Relaxed structures from a DFT study of SiH2I2 adsorbed on 4H-SiC(0001), with one OH on each top Si atom

They can include metastable forms and reference structures, such as a clean host or a free molecule. Learned potentials proposed many of the starting structures, and made any amorphous part.

A slab (C48H26I2O12Si49), relaxed in r2SCAN+rVV10 with the first 36 atoms held:
137
Lattice="10.6518 0 0 -5.3259 9.2248 0 0 0 32" pbc="T T F"
H 0 0 5
H 5.326 0 5
H 2.663 1.538 5
H 7.989 1.538 5
H 0 3.075 5
H 5.326 3.075 5
H -2.663 4.613 5
H 2.663 4.613 5
H 0 6.15 5
H 5.326 6.15 5
H -2.663 7.688 5
H 2.663 7.688 5
C 0 0 6.098
C 5.326 0 6.098
C 2.663 1.537 6.098
C 7.989 1.537 6.098
C 0 3.075 6.098
C 5.326 3.075 6.098
C -2.663 4.612 6.098
C 2.663 4.612 6.098
C 0 6.15 6.098
C 5.326 6.15 6.098
C -2.663 7.687 6.098
C 2.663 7.687 6.098
Si 3.551 0 6.729
Si 8.877 0 6.729
Si 0.888 1.537 6.729
Si 6.213 1.537 6.729
Si -1.775 3.075 6.729
Si 3.551 3.075 6.729
Si 0.888 4.612 6.729
Si 6.213 4.612 6.729
Si -1.775 6.15 6.729
Si 3.551 6.15 6.729
Si -4.438 7.687 6.729
Si 0.888 7.687 6.729
C 3.551 0.001 8.617
C 8.877 0.001 8.617
C 0.888 1.536 8.617
C 6.214 1.536 8.617
C -1.775 3.076 8.617
C 3.551 3.076 8.617
C 0.888 4.611 8.617
C 6.214 4.611 8.617
C -1.775 6.151 8.617
C 3.551 6.151 8.617
C -4.438 7.686 8.617
C 0.888 7.686 8.617
Si 2.663 1.539 9.246
Si 7.989 1.539 9.246
Si 0 3.073 9.246
Si 5.326 3.073 9.246
Si -2.663 4.614 9.246
Si 2.663 4.614 9.246
Si 0 6.148 9.246
Si 5.326 6.148 9.246
Si -2.663 7.689 9.246
Si 2.663 7.689 9.246
Si -5.325 9.223 9.246
Si 0 9.223 9.246
C 2.663 1.542 11.13
C 7.989 1.542 11.129
C 0.001 3.07 11.129
C 5.326 3.07 11.129
C -2.663 4.617 11.129
C 2.664 4.617 11.129
C 0.001 6.146 11.129
C 5.327 6.145 11.129
C -2.663 7.692 11.13
C 2.663 7.692 11.129
C 0 9.22 11.13
C 5.327 9.22 11.129
Si 1.776 0.007 11.765
Si 7.101 0.006 11.764
Si 4.439 1.531 11.765
Si 9.764 1.53 11.763
Si 1.776 3.081 11.764
Si 7.102 3.081 11.763
Si -0.887 4.606 11.764
Si 4.439 4.606 11.764
Si -3.55 6.156 11.764
Si 1.776 6.156 11.764
Si -0.887 7.681 11.764
Si 4.439 7.681 11.764
C 1.781 0.018 13.657
C 7.107 0.016 13.657
C 4.444 1.52 13.657
C 9.769 1.52 13.654
C 1.781 3.092 13.656
C 7.107 3.091 13.654
C -0.882 4.596 13.655
C 4.446 4.595 13.655
C -3.545 6.167 13.656
C 1.782 6.166 13.655
C -0.882 7.67 13.656
C 4.444 7.67 13.655
Si 2.675 1.558 14.268
Si 8.001 1.556 14.263
Si 0.011 3.056 14.26
Si 5.339 3.055 14.265
Si -2.651 4.631 14.264
Si 2.677 4.632 14.264
Si 0.014 6.13 14.265
Si 5.339 6.13 14.265
Si -2.651 7.707 14.263
Si 2.676 7.706 14.265
Si -5.314 9.205 14.265
Si 0.012 9.205 14.267
O 2.782 1.634 15.917
O 8.102 1.635 15.914
O 0.103 2.971 15.908
O 5.442 2.976 15.914
O -2.552 4.701 15.912
O 2.795 4.705 15.911
O 0.133 6.064 15.911
O 5.442 6.056 15.914
O -2.549 7.785 15.913
O 2.785 7.782 15.914
O -5.216 9.129 15.915
O 0.114 9.13 15.915
H 1.992 2.006 16.339
H 7.301 2.007 16.317
H -0.691 2.574 16.301
H 4.643 2.604 16.319
H 1.996 5.041 16.347
H 7.312 5.085 16.328
H 4.644 5.687 16.324
H -3.351 8.147 16.322
H 1.98 8.125 16.331
H 4.64 8.747 16.319
H -0.684 8.761 16.326
H -0.677 5.765 16.355
H -1.523 2.987 18.341
I 1.507 3.697 19.229
I -1.754 6.078 19.218
Si -0.921 3.795 19.419
H -1.297 3.285 20.752

A slab (C48H26I2O12Si49), relaxed in r2SCAN+rVV10 with the first 36 atoms held:
137
Lattice="10.6518 0 0 -5.3259 9.2248 0 0 0 32" pbc="T T F"
H 0 0 5
H 5.326 0 5
H 2.663 1.538 5
H 7.989 1.538 5
H 0 3.075 5
H 5.326 3.075 5
H -2.663 4.613 5
H 2.663 4.613 5
H 0 6.15 5
H 5.326 6.15 5
H -2.663 7.688 5
H 2.663 7.688 5
C 0 0 6.098
C 5.326 0 6.098
C 2.663 1.537 6.098
C 7.989 1.537 6.098
C 0 3.075 6.098
C 5.326 3.075 6.098
C -2.663 4.612 6.098
C 2.663 4.612 6.098
C 0 6.15 6.098
C 5.326 6.15 6.098
C -2.663 7.687 6.098
C 2.663 7.687 6.098
Si 3.551 0 6.729
Si 8.877 0 6.729
Si 0.888 1.537 6.729
Si 6.213 1.537 6.729
Si -1.775 3.075 6.729
Si 3.551 3.075 6.729
Si 0.888 4.612 6.729
Si 6.213 4.612 6.729
Si -1.775 6.15 6.729
Si 3.551 6.15 6.729
Si -4.438 7.687 6.729
Si 0.888 7.687 6.729
C 3.551 0.001 8.617
C 8.877 0.001 8.617
C 0.888 1.536 8.617
C 6.214 1.536 8.617
C -1.775 3.076 8.617
C 3.551 3.076 8.617
C 0.888 4.611 8.617
C 6.214 4.611 8.617
C -1.775 6.151 8.617
C 3.551 6.151 8.617
C -4.438 7.686 8.617
C 0.888 7.686 8.617
Si 2.663 1.539 9.246
Si 7.989 1.539 9.246
Si 0 3.073 9.246
Si 5.326 3.073 9.246
Si -2.663 4.614 9.246
Si 2.663 4.614 9.246
Si 0.001 6.148 9.246
Si 5.326 6.148 9.246
Si -2.663 7.689 9.246
Si 2.663 7.689 9.246
Si -5.326 9.223 9.246
Si 0 9.223 9.246
C 2.663 1.542 11.129
C 7.989 1.542 11.13
C 0 3.07 11.13
C 5.327 3.071 11.129
C -2.663 4.617 11.129
C 2.664 4.617 11.13
C 0.001 6.145 11.13
C 5.327 6.145 11.129
C -2.663 7.692 11.129
C 2.663 7.692 11.13
C 0.001 9.22 11.129
C 5.326 9.22 11.129
Si 1.776 0.006 11.764
Si 7.102 0.006 11.765
Si 4.438 1.532 11.763
Si 9.764 1.531 11.765
Si 1.776 3.082 11.764
Si 7.102 3.081 11.765
Si -0.887 4.606 11.764
Si 4.439 4.606 11.764
Si -3.55 6.156 11.764
Si 1.776 6.156 11.765
Si -0.888 7.681 11.763
Si 4.439 7.681 11.764
C 1.781 0.017 13.655
C 7.107 0.016 13.658
C 4.443 1.522 13.654
C 9.77 1.52 13.658
C 1.781 3.092 13.657
C 7.107 3.091 13.657
C -0.882 4.595 13.655
C 4.445 4.595 13.655
C -3.544 6.166 13.656
C 1.781 6.167 13.658
C -0.883 7.671 13.653
C 4.445 7.67 13.654
Si 2.675 1.557 14.264
Si 8.001 1.556 14.267
Si 0.013 3.055 14.265
Si 5.339 3.055 14.265
Si -2.65 4.631 14.265
Si 2.676 4.632 14.267
Si 0.011 6.131 14.263
Si 5.339 6.13 14.265
Si -2.651 7.707 14.264
Si 2.677 7.707 14.266
Si -5.313 9.204 14.265
Si 0.01 9.206 14.261
O 2.774 1.631 15.914
O 8.103 1.63 15.916
O 0.118 2.981 15.914
O 5.445 2.977 15.914
O -2.544 4.708 15.915
O 2.797 4.699 15.913
O 0.1 6.057 15.911
O 5.444 6.053 15.914
O -2.555 7.788 15.915
O 2.801 7.776 15.912
O -5.21 9.125 15.915
O 0.101 9.134 15.909
H 1.975 2.005 16.319
H 7.296 1.98 16.328
H -0.681 2.621 16.33
H 4.647 2.615 16.328
H 7.307 5.072 16.325
H -0.681 5.643 16.309
H 4.644 5.691 16.326
H -3.357 8.161 16.314
H 4.647 8.743 16.321
H -0.706 8.779 16.314
H 2.009 5.046 16.359
H 2.03 8.161 16.357
H -0.916 7.351 18.257
I 1.074 5.016 19.27
I 1.67 9.015 19.25
Si 0.028 7.217 19.384
H -0.657 7.324 20.687
